Relaxed structures from a DFT study of interstitial N in B4C (Cm)

They can include metastable forms and reference structures, such as a clean host or a free molecule. Learned potentials proposed many of the starting structures, and made any amorphous part.

A periodic cell (B252C63N, charge +1), relaxed in r2SCAN with forces of up to 0.14 eV/Å left:
316
Lattice="1.4589 0 13.2618 -10.6971 -8.391 -4.4211 10.6971 -8.391 4.4211" pbc="T T T"
B -8.32 -9.31 -3.068
B -8.316 -7.504 -3.071
B -5.369 -9.76 -2.146
B -5.369 -7.014 -2.143
B -4.482 -11.174 -1.628
B -8.879 -8.407 -1.624
B -4.497 -5.586 -1.627
B -6.282 -11.19 -1.519
B -6.297 -5.595 -1.513
C -5.241 -8.386 -1.316
B -2.203 -11.18 -0.842
B -6.586 -8.392 -0.841
B -2.194 -5.575 -0.827
C -3.54 -11.171 -0.335
C -7.927 -8.395 -0.34
C -3.543 -5.559 -0.328
C -2.635 -13.971 -0.019
B 0.003 -11.196 0.002
B -4.366 -8.375 0.001
C -2.632 -8.375 -0.022
C -2.743 -2.729 -0.021
B 0.874 -15.355 0.53
B 0.874 -12.635 0.529
B -3.498 -12.53 0.525
B -7.891 -9.761 0.514
B -3.496 -9.811 0.526
B 0.886 -9.771 0.525
B 0.948 -7.091 0.512
B -7.879 -7.035 0.527
B -3.484 -6.936 0.526
B -3.604 -4.207 0.537
B 1.067 -4.226 0.5
B 0.853 -1.458 0.538
B -1.992 -13.073 1.347
B 2.385 -12.1 1.349
B -6.375 -10.278 1.339
B 2.392 -10.3 1.347
B -1.984 -9.28 1.345
B -1.965 -7.479 1.348
B -6.37 -6.489 1.347
B 2.462 -6.544 1.327
B 2.559 -4.772 1.332
B -0.569 -15.866 1.442
B -1.992 -14.872 1.352
B -0.568 -12.098 1.436
B -0.566 -10.281 1.435
B -4.943 -9.284 1.43
B -4.935 -7.463 1.432
B -0.47 -6.572 1.423
B -0.198 -4.855 1.441
B -2.308 -3.479 1.41
B -0.602 -0.884 1.452
N -1.017 -3.798 1.825
B 0.951 -15.369 2.279
B 0.947 -12.621 2.277
B 5.317 -12.563 2.274
B -3.429 -12.541 2.273
B -7.809 -9.765 2.268
B -3.425 -9.795 2.275
B 0.953 -9.786 2.274
B 5.327 -9.811 2.269
B 1.051 -7.087 2.267
B -7.805 -7.018 2.276
B 5.342 -6.967 2.265
B -3.416 -6.939 2.269
B -3.565 -4.155 2.322
B 1.209 -4.233 2.298
B 5.367 -4.212 2.27
B 0.928 -1.452 2.286
B -2.555 -13.964 2.795
B 1.821 -11.2 2.795
B -2.544 -8.373 2.792
B 6.202 -8.383 2.78
B 1.968 -5.659 2.808
B 0.026 -11.196 2.906
B -4.345 -8.372 2.904
B 4.411 -8.392 2.904
B -2.749 -2.673 2.895
B 0.186 -5.691 2.955
B -0.519 -3.091 2.966
C 1.074 -13.995 3.103
C -3.297 -11.168 3.101
C 5.417 -11.182 3.088
C -7.677 -8.393 3.098
C 1.098 -8.424 3.11
C -3.31 -5.553 3.094
C 5.489 -5.588 3.08
C 1.052 -2.85 3.063
B -0.269 -13.986 3.579
B -4.642 -11.176 3.575
B 4.075 -11.187 3.566
B -9.019 -8.394 3.578
B -0.252 -8.416 3.581
B 8.472 -8.37 3.577
B -4.646 -5.59 3.598
B 4.172 -5.598 3.61
C -1.607 -13.978 4.085
C -5.983 -11.183 4.077
C 2.751 -11.19 4.097
C -1.592 -8.386 4.08
C 7.127 -8.351 4.078
C -5.991 -5.591 4.088
C 2.841 -5.611 4.126
C -1.633 -2.772 4.05
B 1.939 -13.992 4.425
C 3.671 -13.985 4.399
B -2.426 -11.18 4.42
C -0.693 -11.185 4.398
B 6.26 -11.15 4.415
B -6.807 -8.392 4.421
C -5.071 -8.382 4.395
B 1.95 -8.396 4.436
C 3.677 -8.389 4.404
B 10.687 -8.397 4.43
B -2.409 -5.577 4.398
C -0.652 -5.597 4.386
B 6.332 -5.577 4.42
B 1.882 -2.804 4.406
C 3.663 -2.797 4.384
B -1.555 -12.618 4.946
B -5.927 -9.824 4.943
B -1.551 -9.748 4.947
B 7.095 -9.674 4.948
B -5.939 -6.954 4.949
B -1.545 -7.023 4.934
B 2.817 -4.226 4.945
B -1.544 -4.126 4.91
B 2.797 -12.551 4.952
B 2.804 -9.83 4.957
B 2.833 -6.964 4.965
B 7.195 -7.002 4.95
B -0.042 -15.887 5.761
B 4.291 -13.082 5.769
B -0.048 -12.086 5.767
B -0.046 -10.285 5.768
B 8.569 -10.132 5.809
B -4.417 -9.283 5.762
B 4.294 -9.27 5.768
B -4.421 -7.482 5.761
B 4.328 -7.486 5.786
B -2.992 -6.491 5.835
B -0.04 -6.486 5.765
B -2.991 -4.671 5.833
B -0.043 -4.681 5.76
B 5.749 -4.665 5.848
B 1.369 -3.711 5.848
B 4.325 -3.683 5.76
B 1.363 -1.887 5.844
B -0.043 -0.906 5.763
B 1.374 -14.9 5.858
B 1.363 -13.084 5.859
B -2.995 -12.089 5.85
B 5.664 -12.062 5.861
B -2.996 -10.271 5.853
B 5.676 -10.244 5.857
B -7.372 -9.305 5.858
B 1.368 -9.294 5.865
B -7.378 -7.487 5.859
B 1.375 -7.477 5.86
B 5.749 -6.483 5.856
B -1.481 -12.606 6.694
B 2.871 -12.564 6.704
B -5.848 -9.811 6.693
B -1.479 -9.757 6.696
B 2.877 -9.81 6.707
B 7.139 -9.675 6.732
B -5.86 -6.969 6.697
B -1.481 -7.008 6.687
B 2.887 -6.964 6.708
B 7.26 -6.981 6.699
B -1.476 -4.16 6.682
B 2.895 -4.215 6.693
B 3.759 -13.984 7.217
B -0.608 -11.184 7.214
B -4.979 -8.387 7.213
B 3.752 -8.388 7.225
B -0.607 -5.585 7.208
B 3.761 -2.792 7.211
B 1.965 -13.991 7.331
B -2.398 -11.18 7.323
B -6.781 -8.397 7.33
B 1.962 -8.384 7.333
B 10.723 -8.397 7.339
B -2.4 -5.586 7.317
B 6.343 -5.568 7.32
B 1.963 -2.799 7.323
B 6.208 -11.123 7.355
C -1.336 -13.985 7.515
C -5.708 -11.188 7.516
C 3.004 -11.186 7.528
C -1.35 -8.379 7.519
C -5.729 -5.596 7.523
C 3.02 -5.586 7.525
C -1.344 -2.796 7.522
C 7.365 -8.321 7.553
B 1.663 -11.186 8.002
B -2.693 -8.386 7.996
B 6.029 -8.351 8.033
B 1.677 -5.583 8
C 0.329 -11.185 8.512
C -4.03 -8.387 8.503
C 4.688 -8.395 8.518
C 0.338 -5.587 8.507
B -0.478 -13.986 8.844
C 1.251 -13.989 8.823
B -4.834 -11.187 8.835
C -3.105 -11.177 8.815
C 5.558 -11.168 8.837
C -7.512 -8.41 8.823
B -0.483 -8.382 8.846
C 1.246 -8.385 8.824
B 8.276 -8.384 8.843
C 10.002 -8.392 8.814
B -4.859 -5.596 8.843
C -3.124 -5.587 8.816
B 3.892 -5.587 8.845
C 5.627 -5.585 8.809
C 1.25 -2.798 8.83
B 3.852 -11.185 8.867
B -0.481 -2.799 8.85
B 9.176 -9.842 9.337
B 0.391 -15.425 9.37
B -3.939 -12.617 9.356
B 4.745 -12.621 9.375
B 0.393 -12.55 9.371
B 0.384 -9.822 9.372
B -3.979 -9.746 9.365
B 4.734 -9.746 9.386
B -3.979 -7.028 9.367
B 4.766 -7.024 9.363
B 9.145 -6.952 9.367
B 0.392 -6.946 9.372
B -3.989 -4.158 9.365
B 0.389 -4.234 9.38
B 4.769 -4.151 9.364
B 0.393 -1.364 9.38
B 1.899 -14.89 10.192
B 1.898 -13.09 10.195
B -2.447 -12.071 10.187
B 6.266 -12.084 10.179
B -2.468 -10.273 10.188
B 6.264 -10.284 10.186
B 1.892 -9.287 10.191
B 1.903 -7.485 10.192
B -2.473 -6.487 10.192
B 6.292 -6.492 10.169
B -2.48 -4.688 10.19
B 6.286 -4.688 10.174
B 1.899 -3.702 10.204
B 1.901 -1.902 10.206
B -1.05 -14.893 10.276
B -1.045 -13.074 10.277
B 3.31 -12.1 10.295
B -5.423 -10.288 10.27
B 3.304 -10.279 10.299
B -1.052 -9.287 10.281
B 7.706 -9.31 10.262
B -1.051 -7.472 10.283
B 7.708 -7.484 10.273
B -5.428 -6.512 10.276
B 3.333 -6.502 10.279
B 3.331 -4.685 10.285
B -1.055 -3.708 10.288
B -1.051 -1.893 10.286
B 0.46 -15.408 11.12
B 0.466 -12.564 11.119
B 4.838 -12.613 11.12
B 0.462 -9.81 11.12
B 4.837 -9.768 11.126
B 9.221 -9.817 11.109
B 0.465 -6.965 11.126
B 4.867 -7.02 11.103
B 9.224 -6.97 11.115
B 0.458 -4.221 11.14
B 4.858 -4.17 11.111
B 0.464 -1.378 11.134
B 1.338 -13.989 11.639
B 5.714 -11.191 11.633
B 1.341 -8.391 11.636
B 10.094 -8.395 11.633
B 5.746 -5.594 11.617
B -0.457 -13.982 11.749
B 8.303 -8.397 11.742
B 3.969 -5.608 11.729
B 1.338 -2.811 11.663
B 3.916 -11.194 11.759
B -0.455 -8.385 11.752
B -0.476 -2.785 11.769
C 0.597 -11.188 11.941
C 4.995 -8.386 11.936
C 0.618 -5.596 11.978
B 3.625 -13.992 12.419
B 8.007 -11.19 12.411
B 3.649 -8.428 12.39
B 8.02 -5.596 12.41
B 3.646 -2.783 12.409
C 2.287 -13.995 12.929
C 6.668 -11.193 12.918
C 2.315 -8.431 12.905
C 11.038 -8.397 12.931
C 6.684 -5.595 12.919
C 2.316 -2.828 12.945
C 3.197 -11.202 13.246
C 7.587 -8.398 13.235
B 1.571 -5.647 13.235
C 3.299 -5.633 13.217
B 5.859 -8.398 13.256
B 6.724 -9.836 13.783
B 6.73 -6.959 13.778
B 8.23 -9.295 14.608
B 8.232 -7.495 14.599
B 5.264 -13.085 14.697
B 5.28 -9.308 14.689
B 5.307 -7.51 14.692
B 5.342 -3.715 14.686
C 11.277 -8.391 16.372

A periodic cell (B252C63N, net moment 1 μB), relaxed in r2SCAN:
316
Lattice="1.4589 0 13.2618 -10.6971 -8.391 -4.4211 10.6971 -8.391 4.4211" pbc="T T T"
B -8.678 -9.084 -3.173
B -8.416 -7.39 -3.074
B -5.305 -9.816 -2.158
B -5.392 -7.039 -2.151
B -4.431 -11.23 -1.632
B -8.967 -8.339 -1.636
B -4.508 -5.61 -1.634
B -6.209 -11.27 -1.51
B -6.305 -5.606 -1.522
C -5.253 -8.433 -1.336
B -6.605 -8.4 -0.877
B -2.211 -5.588 -0.852
B -2.187 -11.193 -0.838
C -7.954 -8.39 -0.391
C -3.521 -11.196 -0.325
C -3.553 -5.597 -0.347
C -2.652 -13.979 -0.019
B -4.378 -8.401 -0.007
C -2.642 -8.391 -0.029
C -2.655 -2.79 -0.024
B 0.772 -15.276 0.51
B 0.859 -12.597 0.521
B -3.508 -12.549 0.533
B -3.498 -9.828 0.525
B -7.877 -9.749 0.493
B 0.873 -9.735 0.518
B -7.886 -7.034 0.503
B -3.506 -6.957 0.516
B 0.873 -7.011 0.517
B -3.505 -4.235 0.521
B 0.889 -4.101 0.506
B 0.563 -1.4 0.511
B 2.374 -12.084 1.341
B -6.369 -10.286 1.328
B 2.379 -10.283 1.339
B -1.994 -9.279 1.342
B -1.995 -7.478 1.341
B -6.376 -6.507 1.329
B 2.382 -6.495 1.333
B 2.416 -4.704 1.316
B -1.998 -3.683 1.343
B -0.658 -15.805 1.445
B -2.041 -14.85 1.361
B -2.011 -13.068 1.358
B -0.583 -12.077 1.432
B -0.573 -10.261 1.425
B -4.945 -9.303 1.428
B -4.951 -7.488 1.422
B -0.568 -6.481 1.425
B -0.558 -4.658 1.423
B -2.062 -1.879 1.356
B -0.725 -0.824 1.451
B 0.862 -15.3 2.281
B -3.453 -12.553 2.281
B 0.932 -12.586 2.27
B 5.317 -12.577 2.269
B -7.807 -9.763 2.253
B -3.43 -9.81 2.273
B 5.317 -9.83 2.271
B 0.945 -9.749 2.265
B -7.811 -7.026 2.26
B -3.438 -6.968 2.268
B 0.945 -7 2.266
B 5.325 -6.994 2.268
B 5.414 -4.296 2.269
B -3.435 -4.222 2.271
B 0.966 -4.147 2.252
B 0.79 -1.362 2.276
B -2.585 -13.972 2.802
B 1.815 -11.176 2.785
B -2.558 -8.385 2.788
B 6.186 -8.407 2.792
B 1.831 -5.58 2.778
B -2.577 -2.795 2.794
B 0.017 -11.167 2.894
B -4.355 -8.394 2.905
B 4.393 -8.403 2.896
B 0.031 -5.575 2.895
C 1.047 -13.942 3.112
C -3.31 -11.179 3.105
C 5.441 -11.205 3.095
C -7.676 -8.398 3.091
C 1.072 -8.376 3.091
C -3.307 -5.595 3.096
C 5.477 -5.637 3.108
C 1.057 -2.756 3.067
B 8.408 -8.388 3.544
B -0.294 -13.965 3.585
B -4.653 -11.185 3.585
B 4.099 -11.191 3.571
B -9.017 -8.401 3.574
B -0.27 -8.382 3.57
B -4.649 -5.602 3.574
B 4.124 -5.612 3.567
B -0.281 -2.798 3.566
C -1.632 -13.987 4.084
C -5.994 -11.192 4.078
C 2.762 -11.185 4.077
C -1.609 -8.389 4.078
C 7.1 -8.393 4.106
C -5.988 -5.605 4.078
C 2.782 -5.593 4.067
C -1.618 -2.796 4.079
B 1.94 -13.98 4.413
C 3.672 -13.99 4.386
B -2.434 -11.186 4.422
C -0.697 -11.18 4.383
B 6.306 -11.198 4.419
B -6.807 -8.405 4.42
C -5.079 -8.402 4.406
B 1.942 -8.385 4.412
C 3.674 -8.393 4.39
B 10.532 -8.316 4.416
B -2.437 -5.597 4.417
C -0.7 -5.588 4.39
B 6.32 -5.603 4.434
B 1.941 -2.783 4.389
C 3.69 -2.815 4.373
B -1.555 -12.621 4.935
B 2.819 -12.55 4.938
B 2.81 -9.824 4.939
B -1.561 -9.749 4.941
B -5.936 -6.966 4.947
B -1.56 -7.03 4.941
B 2.818 -6.953 4.938
B -1.568 -4.158 4.943
B 2.814 -4.232 4.926
B -5.944 -9.845 4.964
B 7.15 -9.755 4.952
B 7.172 -7.029 4.96
B -0.033 -12.086 5.74
B -0.042 -10.283 5.746
B -0.061 -15.88 5.759
B 1.369 -14.897 5.841
B 1.381 -13.078 5.844
B 4.326 -13.097 5.755
B -4.438 -9.309 5.789
B 1.371 -9.293 5.842
B 4.314 -9.294 5.761
B -7.384 -7.493 5.843
B -4.435 -7.505 5.779
B 1.372 -7.477 5.845
B 4.32 -7.491 5.763
B -0.05 -6.491 5.758
B -0.055 -4.69 5.757
B 1.369 -3.7 5.831
B 4.32 -3.696 5.755
B 1.373 -1.882 5.831
B -0.056 -0.897 5.753
B -2.991 -12.104 5.853
B 5.743 -12.109 5.851
B -2.998 -10.287 5.865
B 5.721 -10.295 5.855
B -7.386 -9.314 5.855
B -3.006 -6.511 5.854
B 5.734 -6.497 5.862
B -3.008 -4.692 5.853
B 5.737 -4.681 5.852
B -1.454 -12.616 6.671
B 2.895 -12.568 6.685
B -5.874 -9.855 6.736
B -1.471 -9.77 6.687
B 2.882 -9.812 6.688
B 7.22 -9.768 6.705
B -5.877 -6.981 6.701
B -1.483 -7.019 6.69
B 2.886 -6.965 6.689
B 7.242 -7.008 6.706
B -1.491 -4.175 6.692
B 2.883 -4.217 6.68
B 3.765 -13.996 7.202
B -0.576 -11.19 7.187
B -5.014 -8.413 7.233
B 3.756 -8.392 7.207
B -0.61 -5.594 7.209
B 3.76 -2.794 7.201
B 1.972 -13.991 7.314
B -2.344 -11.213 7.307
B 6.327 -11.199 7.327
B -6.847 -8.386 7.324
B 1.963 -8.387 7.317
B 10.638 -8.335 7.341
B -2.41 -5.603 7.322
B 6.323 -5.586 7.331
B 1.964 -2.795 7.309
C -1.321 -13.979 7.503
C 3.028 -11.192 7.509
C -1.355 -8.395 7.517
C 7.374 -8.387 7.527
C -5.752 -5.602 7.521
C 3.016 -5.588 7.513
C -1.359 -2.8 7.516
C -5.713 -11.241 7.566
B 1.689 -11.188 7.989
B -2.703 -8.403 7.98
B 6.033 -8.386 8.004
B 1.677 -5.589 8.001
C 0.353 -11.187 8.493
C -4.036 -8.437 8.511
C 4.696 -8.395 8.503
C 0.337 -5.593 8.501
B -4.652 -11.328 8.742
B -0.469 -13.985 8.829
C 1.259 -13.991 8.807
C -3.004 -11.263 8.795
B 3.888 -11.193 8.838
C 5.616 -11.199 8.817
B -0.483 -8.391 8.838
C 1.249 -8.386 8.811
C 9.964 -8.372 8.825
C -7.708 -8.27 8.77
B -4.873 -5.61 8.835
C -3.139 -5.614 8.813
B 3.885 -5.588 8.842
C 5.614 -5.594 8.819
B -0.488 -2.804 8.839
C 1.245 -2.797 8.809
B 8.241 -8.39 8.851
B -3.851 -12.732 9.347
B -3.867 -9.831 9.33
B 0.392 -15.423 9.354
B 0.406 -12.551 9.352
B 4.757 -12.633 9.363
B 0.402 -9.824 9.357
B 4.759 -9.757 9.363
B 9.127 -9.826 9.365
B -4.005 -7.062 9.367
B 0.385 -6.952 9.363
B 4.752 -7.03 9.363
B 9.115 -6.951 9.374
B -3.993 -4.175 9.361
B 0.393 -4.232 9.368
B 4.762 -4.157 9.375
B 0.382 -1.367 9.361
N -6.384 -10.112 9.669
B 1.899 -14.89 10.179
B 1.906 -13.09 10.173
B -2.396 -12.13 10.179
B 6.266 -12.097 10.185
B -5.173 -10.54 10.228
B -2.401 -10.325 10.19
B 6.268 -10.296 10.185
B 1.906 -9.284 10.18
B 1.897 -7.484 10.18
B -2.491 -6.513 10.182
B 6.261 -6.497 10.18
B -2.483 -4.708 10.183
B 6.267 -4.694 10.193
B 1.907 -3.694 10.191
B 1.896 -1.897 10.181
B -1.053 -14.89 10.258
B -1.013 -13.087 10.269
B 3.318 -12.1 10.27
B 3.319 -10.281 10.27
B -1.026 -9.303 10.275
B 7.687 -9.305 10.28
B -1.058 -7.488 10.273
B 7.68 -7.484 10.284
B -5.459 -6.505 10.266
B 3.316 -6.497 10.272
B 3.322 -4.679 10.281
B -1.053 -3.714 10.276
B -1.057 -1.904 10.272
B 0.448 -15.396 11.095
B 0.477 -12.561 11.102
B 4.827 -12.617 11.114
B 0.478 -9.808 11.108
B 4.833 -9.771 11.111
B 9.211 -9.818 11.111
B 0.46 -6.963 11.113
B 4.829 -7.019 11.111
B 9.211 -6.973 11.117
B 0.47 -4.209 11.119
B 4.825 -4.161 11.135
B 0.457 -1.377 11.106
B 1.334 -13.977 11.614
B 5.706 -11.196 11.63
B 1.342 -8.383 11.627
B 10.087 -8.396 11.628
B 5.709 -5.604 11.626
B 1.385 -2.787 11.639
B -0.457 -13.982 11.739
B 3.909 -11.189 11.742
B -0.453 -8.391 11.743
B 8.289 -8.401 11.75
B 3.914 -5.586 11.741
B -0.449 -2.793 11.748
C 0.603 -11.184 11.924
C 4.967 -8.399 11.935
C 0.592 -5.588 11.939
B 3.6 -13.971 12.414
B 7.996 -11.199 12.414
B 3.625 -8.376 12.41
B 8.03 -5.65 12.374
C 2.256 -13.94 12.914
C 6.657 -11.205 12.92
C 2.286 -8.374 12.918
C 11.036 -8.396 12.917
C 6.7 -5.668 12.886
C 2.297 -2.711 12.939
B 3.818 -2.502 12.89
C 3.188 -11.177 13.234
C 7.573 -8.417 13.241
C 3.196 -5.576 13.225
B 1.455 -11.169 13.257
B 5.835 -8.41 13.257
B 1.471 -5.566 13.255
B 6.707 -9.846 13.786
B 6.72 -6.991 13.778
B 8.219 -9.311 14.61
B 8.224 -7.508 14.605
B 5.257 -13.082 14.69
B 5.262 -9.309 14.689
B 5.265 -7.491 14.686
B 5.413 -3.864 14.656
C 11.2 -8.371 16.321

A periodic cell (B96C24N, charge -1), relaxed in r2SCAN:
121
Lattice="-4.8622 0 8.8409 -8.7521 -5.594 -0.0004 8.7521 -5.594 0.0004" pbc="T T T"
B -0.017 -5.584 0.011
B 0.916 -9.709 0.512
B -3.461 -7 0.502
B 0.866 -7.011 0.523
B 5.195 -6.995 0.546
B -3.6 -4.319 0.523
B 5.275 -4.267 0.518
B 0.849 -4.13 0.543
B 1.063 -1.364 0.5
B -1.958 -9.325 1.347
B -1.965 -7.524 1.337
B 2.354 -6.48 1.334
B -6.21 -6.431 1.321
B -6.332 -4.653 1.291
B 2.366 -4.678 1.343
B -0.475 -10.242 1.446
B -4.875 -7.494 1.41
B 3.731 -7.505 1.42
B -0.562 -6.508 1.442
B -2.155 -3.871 1.373
B -5.002 -3.706 1.402
B 3.819 -3.718 1.418
B -2.256 -2.149 1.426
B -0.618 -4.702 1.451
B -0.207 -0.765 1.497
N -0.989 -1.842 1.882
B 1.041 -9.705 2.275
B -7.518 -6.951 2.266
B -3.397 -7.016 2.26
B 0.949 -6.985 2.28
B 5.19 -7.044 2.302
B -3.569 -4.309 2.284
B 5.334 -4.261 2.261
B 0.933 -4.109 2.288
B -2.536 -8.427 2.784
B 1.814 -5.562 2.79
B -6.782 -5.52 2.782
B -4.339 -8.42 2.89
B 0.026 -5.574 2.913
B -8.539 -5.503 2.924
B -4.473 -2.853 2.923
B -2.767 -2.929 2.891
C 1.108 -8.348 3.108
C -3.299 -5.678 3.103
C 5.447 -5.645 3.082
C 1.041 -2.707 3.074
B -0.498 -2.539 3.062
B -0.245 -8.385 3.556
B -4.609 -5.617 3.623
B 4.11 -5.621 3.576
C -1.647 -2.87 4.026
C -1.582 -8.405 4.07
C -5.934 -5.568 4.132
C 2.768 -5.598 4.084
C -5.088 -8.397 4.378
C -9.384 -5.607 4.364
B -2.418 -5.612 4.418
C -0.692 -5.598 4.4
C -5.127 -2.808 4.423
B 1.873 -2.794 4.397
B -2.395 -0.04 4.379
B 1.927 -8.38 4.458
B -1.528 -9.78 4.911
B -5.942 -6.967 4.941
B -1.552 -7.045 4.941
B -1.541 -4.157 4.917
B 2.814 -4.226 4.931
B -1.55 -1.506 4.884
B 2.801 -6.95 4.971
B -5.936 -4.223 4.982
B -4.416 -9.301 5.747
B -8.794 -6.528 5.733
B -2.979 -10.297 5.809
B -7.377 -7.497 5.847
B -4.425 -7.506 5.753
B -3 -6.514 5.849
B -0.055 -6.504 5.775
B -8.785 -4.72 5.753
B -2.994 -4.694 5.844
B -0.048 -4.705 5.761
B -4.425 -3.694 5.789
B 1.374 -3.718 5.847
B -4.431 -1.898 5.77
B -2.984 -0.925 5.822
B 1.363 -7.485 5.887
B -7.381 -3.71 5.875
B -1.477 -1.45 6.65
B -1.469 -9.785 6.654
B -5.859 -6.979 6.687
B -1.489 -7.033 6.69
B 2.885 -6.971 6.725
B -5.858 -4.219 6.719
B -1.483 -4.186 6.682
B 2.902 -4.23 6.688
B -4.977 -8.396 7.2
B -9.357 -5.63 7.17
B -0.612 -5.611 7.214
B -4.981 -2.784 7.241
B -6.767 -8.41 7.312
B -11.123 -5.588 7.278
B -2.413 -5.601 7.323
B -6.796 -2.823 7.361
C -1.363 -8.422 7.49
C -5.744 -5.605 7.526
C -1.338 -2.811 7.508
C 3.047 -5.594 7.553
B -2.698 -8.381 7.98
B -7.093 -5.61 7.989
B 1.698 -5.626 8.017
B -2.677 -2.805 7.995
C -4.031 -8.358 8.492
C -8.44 -5.645 8.475
C 0.348 -5.639 8.507
C -4.008 -2.764 8.519
C -7.473 -8.424 8.804
B -13.523 -5.571 8.836
C -11.786 -5.554 8.774
C -3.149 -5.579 8.815
C -7.576 -2.888 8.833
B -9.27 -2.836 8.823
B -0.456 -2.827 8.824

A periodic cell (B96C24N, net moment 1 μB), relaxed in r2SCAN with forces of up to 0.27 eV/Å left:
121
Lattice="-4.8622 0 8.8409 -8.7521 -5.594 -0.0004 8.7521 -5.594 0.0004" pbc="T T T"
B -0.026 -0.02 0.02
B 0.855 -9.78 0.537
B 0.912 -7.09 0.524
B -3.494 -6.937 0.53
B 5.156 -6.888 0.533
B -3.582 -4.215 0.549
B 1.053 -4.228 0.517
B 5.284 -4.204 0.519
B 0.849 -1.466 0.547
B 2.409 -6.542 1.315
B 2.537 -4.77 1.339
B -6.406 -4.719 1.35
B -1.976 -9.273 1.354
B -4.945 -7.481 1.43
B -1.974 -7.475 1.355
B 3.747 -7.489 1.423
B -0.493 -6.558 1.444
B -6.388 -6.517 1.355
B -5.027 -3.694 1.437
B 3.868 -3.705 1.428
B -2.295 -3.466 1.434
B -2.147 -1.748 1.397
B -0.574 -10.283 1.453
B -0.208 -4.846 1.485
B -0.613 -0.9 1.466
N -1.012 -3.783 1.876
B -3.407 -9.778 2.275
B 1.019 -7.081 2.286
B -3.431 -6.941 2.275
B 5.178 -6.89 2.308
B -7.817 -4.207 2.293
B -3.567 -4.161 2.326
B 1.219 -4.242 2.295
B 0.929 -1.48 2.291
B -2.547 -8.366 2.799
B 1.958 -5.669 2.803
B -6.945 -5.628 2.804
B -4.351 -8.375 2.904
B -8.735 -5.622 2.927
B -4.488 -2.749 2.942
B -2.776 -2.675 2.912
B 0.189 -5.682 2.955
C 1.085 -8.434 3.124
C -3.318 -5.56 3.1
C 5.441 -5.526 3.117
B -0.504 -3.066 3.059
C 1.034 -2.877 3.075
B -0.266 -8.416 3.582
B -4.654 -5.593 3.602
B 4.131 -5.577 3.646
C -1.656 -2.765 4.044
C -1.602 -8.391 4.088
C -5.998 -5.601 4.098
C 2.803 -5.631 4.148
C -5.106 -8.395 4.387
B -11.178 -5.595 4.428
C -9.453 -5.602 4.41
B -2.415 -5.579 4.403
C -0.654 -5.593 4.388
C -5.141 -2.795 4.438
B 1.86 -2.811 4.413
B -6.839 -2.818 4.471
B -5.955 -6.974 4.945
B -1.544 -7.023 4.933
B -1.567 -4.12 4.909
B -1.534 -1.456 4.924
B -1.567 -9.753 4.957
B 2.801 -6.977 5
B -5.961 -4.251 4.981
B 2.795 -4.234 4.955
B -4.439 -9.296 5.764
B -4.431 -7.498 5.757
B -8.808 -6.5 5.777
B -2.997 -6.5 5.834
B -0.047 -6.488 5.776
B -8.818 -4.702 5.784
B -3.001 -4.685 5.841
B -0.055 -4.68 5.751
B -4.443 -3.712 5.785
B -4.437 -1.918 5.8
B -3.014 -10.286 5.858
B -7.393 -7.482 5.86
B 1.358 -7.491 5.89
B -7.401 -3.717 5.9
B 1.36 -3.706 5.863
B -3.002 -0.923 5.852
B -1.502 -9.769 6.704
B -5.864 -6.973 6.7
B -1.484 -7.012 6.676
B -5.877 -4.231 6.734
B -1.49 -4.16 6.672
B 2.882 -4.223 6.699
B -5.87 -1.389 6.736
B -1.49 -1.427 6.691
B -4.992 -8.4 7.212
B -9.377 -5.594 7.225
B -0.616 -5.574 7.192
B -6.782 -8.388 7.326
B -11.175 -5.608 7.334
B -2.384 -5.608 7.299
B -4.993 -2.823 7.254
B -6.806 -2.791 7.37
C -1.378 -8.379 7.506
C 3.001 -5.596 7.537
C -1.347 -2.799 7.521
C -5.719 -5.608 7.562
B -2.716 -8.422 7.981
B -7.071 -5.581 8.018
B 1.652 -5.586 7.995
B -2.687 -2.792 8
C -4.044 -8.436 8.503
C -8.417 -5.565 8.518
C 0.31 -5.56 8.495
C -4.018 -2.836 8.534
B -9.221 -8.379 8.838
C -7.487 -8.372 8.817
B -0.533 -8.368 8.836
C -11.906 -5.617 8.827
B -4.783 -5.642 8.838
C -3.058 -5.638 8.794
C -7.592 -2.734 8.839
